Relaxed structures: I-42d CuAlTe2(110) on Fddd SrN6(011)

2 cells of CuAlTe2(110) on 2 of SrN6(011), with [1-10] along [01-1]; the film is strained by +2.1% and −3.7% in the plane and +0.1% along its normal. The learned potential PET-MAD placed the film on the substrate, for up to three pairs of terminations. DFT then relaxed up to 6 Å on each side of the interface, with the rest of the substrate held and the rest of the film rigid, and the same atoms of each slab alone.

The interface (18 Al, 18 Cu, 120 N, 20 Sr and 36 Te atoms), relaxed in r2SCAN+rVV10:
212
Lattice="0 8.1949 0 -12.2098 0 0 0 0 51.84" pbc="T T F"
N -11.638 3.419 6.622
N -5.533 3.419 6.622
N -11.258 7.518 6.635
N -5.153 7.518 6.635
N -10.655 2.915 6.973
N -4.55 2.915 6.973
N -6.134 7.008 6.983
N -0.029 7.008 6.983
N -9.641 2.421 7.341
N -3.536 2.421 7.341
N -7.146 6.509 7.346
N -1.042 6.509 7.346
Sr -7.616 3.967 8.112
Sr -1.511 3.967 8.112
Sr -9.175 8.065 8.11
Sr -3.07 8.065 8.11
N -7.017 1.387 8.6
N -0.912 1.387 8.6
N -9.778 5.483 8.595
N -3.673 5.483 8.595
N -6.107 0.883 9.129
N -0.002 0.883 9.129
N -10.684 4.977 9.128
N -4.579 4.977 9.128
N -11.301 0.357 9.645
N -5.196 0.357 9.645
N -11.592 4.448 9.646
N -5.487 4.448 9.646
N -8.268 3.553 10.659
N -2.163 3.553 10.659
N -8.523 7.644 10.656
N -2.418 7.644 10.656
N -9.157 3.008 11.188
N -3.052 3.008 11.188
N -7.633 7.102 11.187
N -1.528 7.102 11.187
N -10.046 2.49 11.745
N -3.941 2.49 11.745
N -6.742 6.588 11.745
N -0.638 6.588 11.745
Sr -6.105 4.051 12.21
Sr 0 4.051 12.21
Sr -10.684 8.148 12.21
Sr -4.579 8.148 12.21
N -6.742 1.514 12.676
N -0.638 1.514 12.676
N -10.046 5.611 12.676
N -3.941 5.611 12.676
N -7.631 0.981 13.234
N -1.526 0.981 13.234
N -9.157 5.079 13.234
N -3.053 5.079 13.234
N -8.52 0.425 13.769
N -2.415 0.425 13.769
N -8.269 4.522 13.769
N -2.164 4.522 13.769
N -11.572 3.595 14.749
N -5.467 3.595 14.749
N -11.321 7.692 14.749
N -5.216 7.692 14.749
N -10.684 3.038 15.284
N -4.579 3.038 15.284
N -6.105 7.136 15.284
N 0 7.136 15.284
N -9.795 2.506 15.842
N -3.69 2.506 15.842
N -6.994 6.604 15.842
N -0.889 6.604 15.842
Sr -7.631 4.066 16.308
Sr -1.526 4.066 16.308
Sr -9.157 8.164 16.308
Sr -3.053 8.164 16.308
N -6.994 1.529 16.773
N -0.889 1.529 16.773
N -9.795 5.627 16.773
N -3.69 5.627 16.773
N -6.105 0.997 17.332
N 0 0.997 17.332
N -10.684 5.094 17.332
N -4.579 5.094 17.332
N -11.321 0.44 17.866
N -5.216 0.44 17.866
N -11.572 4.538 17.866
N -5.467 4.538 17.866
N -8.269 3.611 18.846
N -2.164 3.611 18.846
N -8.52 7.708 18.846
N -2.415 7.708 18.846
N -9.157 3.054 19.381
N -3.053 3.054 19.381
N -7.631 7.151 19.381
N -1.526 7.151 19.381
N -10.046 2.522 19.94
N -3.941 2.522 19.94
N -6.742 6.619 19.94
N -0.638 6.619 19.94
Sr -6.105 4.082 20.405
Sr 0 4.082 20.405
Sr -10.684 8.179 20.405
Sr -4.579 8.179 20.405
N -0.663 1.546 20.797
N -6.749 1.554 20.824
N -3.944 5.649 20.924
N -10.058 5.648 20.953
N -7.627 1.022 21.385
N -1.532 1.042 21.396
N -9.159 5.101 21.47
N -3.037 5.145 21.47
N -8.505 0.461 21.921
N -2.405 0.51 21.971
N -8.262 4.534 21.964
N -2.131 4.622 21.996
N -5.225 7.873 22.936
N -11.668 3.54 22.964
N -5.523 3.634 22.993
N -11.382 7.921 22.971
N -6.089 7.245 23.421
N -10.734 3.03 23.456
N -4.572 3.137 23.465
N -0.046 7.337 23.488
N -6.947 6.638 23.935
N -9.803 2.544 23.972
N -3.62 2.669 23.961
N -0.922 6.779 24.03
Sr -9.109 0.01 24.42
Sr -3.069 0.181 24.506
Sr -7.673 4.143 24.542
Sr -1.491 4.251 24.586
N -9.86 5.676 24.555
N -3.845 5.767 24.613
N -7.044 1.597 24.947
N -0.803 1.621 25.072
N -10.701 5.256 25.261
N -4.61 5.367 25.382
N -6.13 1.085 25.482
N -12.118 1.177 25.651
N -5.227 0.546 25.997
N -11.489 4.829 26.022
N -11.192 0.673 26.188
N -5.341 4.936 26.22
Te -2.73 2.861 27.564
Te -8.702 6.92 27.598
Te -8.912 2.951 27.681
Te -2.714 6.939 27.688
Cu -4.252 0.83 27.771
Al -10.279 0.701 27.888
Al -4.306 4.826 27.936
Cu -10.392 5.043 27.953
Te -5.85 0.813 29.77
Al -7.428 2.901 29.839
Cu -1.411 2.898 29.752
Te -12.014 4.889 29.844
Cu -7.466 7.039 29.828
Te -11.975 0.934 29.872
Al -1.296 7.018 29.885
Te -5.905 5.02 29.955
Te -2.801 2.939 31.91
Te -8.925 7.054 31.925
Cu -10.497 0.865 31.966
Al -4.393 0.87 31.961
Te -8.914 2.858 32.014
Cu -4.359 4.946 31.992
Al -10.48 4.952 31.975
Te -2.823 6.974 32.022
Te -11.968 0.818 34.059
Te -5.875 0.904 34.137
Cu -7.443 2.913 34.102
Al -1.328 2.905 34.097
Te -5.863 4.915 34.059
Te -11.979 5.001 34.137
Al -7.433 7.003 34.097
Cu -1.338 7.011 34.102
Al -10.486 0.857 36.23
Cu -4.391 0.865 36.222
Te -8.925 2.953 36.19
Cu -10.496 4.962 36.222
Al -4.381 4.955 36.23
Te -2.82 7.05 36.19
Te -2.811 2.866 36.268
Te -8.916 6.964 36.268
Te -5.863 0.818 38.318
Te -11.968 4.915 38.318
Te -11.979 0.904 38.396
Al -7.433 2.905 38.356
Cu -1.338 2.913 38.361
Te -5.875 5.001 38.396
Cu -7.443 7.011 38.361
Al -1.328 7.003 38.356
Te -2.796 2.947 40.443
Te -8.901 7.044 40.443
Cu -10.518 0.835 40.526
Al -4.399 0.895 40.482
Te -8.96 2.877 40.524
Cu -4.413 4.933 40.526
Al -10.504 4.992 40.482
Te -2.855 6.974 40.524
Te -12.043 0.688 42.584
Te -5.934 0.933 42.593
Al -1.269 2.851 42.602
Te -5.938 4.785 42.584
Te -12.039 5.031 42.593
Al -7.374 6.948 42.602
Cu -7.803 2.782 42.839
Cu -1.698 6.88 42.839
Cu -3.892 0.842 44.037
Al -9.864 1.073 43.957
Cu -9.997 4.939 44.037
Al -3.759 5.171 43.957
Te -2.688 2.96 44.764
Te -8.793 7.057 44.764
Te -8.857 3.027 45.15
Te -2.753 7.125 45.15

The strained slab of I-42d CuAlTe2(110) alone (18 Al, 18 Cu and 36 Te atoms), relaxed in r2SCAN+rVV10:
72
Lattice="0 8.1949 0 -12.2098 0 0 0 0 32" pbc="T T F"
Te -2.727 2.814 7.087
Te -8.832 6.918 7.087
Te -8.808 2.896 7.447
Te -2.702 6.988 7.447
Cu -3.898 0.906 8.153
Cu -10.001 5.01 8.156
Al -9.855 0.672 8.274
Al -3.746 4.763 8.279
Cu -1.655 3.06 9.388
Cu -7.759 7.154 9.388
Te -5.922 0.821 9.612
Te -12.034 1.067 9.646
Al -7.379 2.999 9.617
Te -12.027 4.921 9.613
Te -5.928 5.162 9.644
Al -1.275 7.098 9.617
Cu -10.5 0.921 11.699
Al -4.391 0.86 11.742
Te -2.841 2.976 11.688
Al -10.495 4.957 11.743
Cu -4.396 5.019 11.698
Te -8.945 7.073 11.688
Te -8.888 2.901 11.792
Te -2.784 6.999 11.792
Te -11.955 0.852 13.832
Te -5.85 4.95 13.832
Te -5.862 0.939 13.91
Cu -7.431 2.948 13.875
Al -1.315 2.94 13.869
Te -11.967 5.036 13.91
Al -7.42 7.037 13.869
Cu -1.326 7.045 13.875
Al -10.473 0.892 16.003
Cu -4.378 0.899 15.995
Te -2.799 2.901 16.041
Te -8.913 2.988 15.962
Cu -10.483 4.997 15.995
Al -4.368 4.989 16.003
Te -8.903 6.998 16.041
Te -2.808 7.085 15.962
Te -5.85 0.852 18.09
Al -7.42 2.94 18.128
Cu -1.326 2.948 18.134
Te -11.955 4.95 18.09
Cu -7.431 7.045 18.134
Al -1.315 7.037 18.128
Te -11.967 0.939 18.168
Te -5.862 5.036 18.168
Te -2.783 2.982 20.216
Te -8.888 7.079 20.216
Cu -10.505 0.87 20.299
Al -4.386 0.929 20.254
Te -8.947 2.912 20.297
Al -10.491 5.027 20.254
Cu -4.4 4.967 20.299
Te -2.842 7.009 20.297
Te -12.03 0.723 22.356
Te -5.922 0.968 22.365
Al -1.256 2.886 22.374
Te -5.925 4.82 22.356
Te -12.027 5.065 22.365
Al -7.361 6.983 22.374
Cu -7.79 2.817 22.611
Cu -1.685 6.914 22.611
Al -9.851 1.108 23.73
Al -3.746 5.205 23.73
Cu -3.88 0.876 23.81
Cu -9.985 4.974 23.81
Te -2.675 2.994 24.537
Te -8.78 7.092 24.537
Te -8.845 3.062 24.923
Te -2.74 7.159 24.923
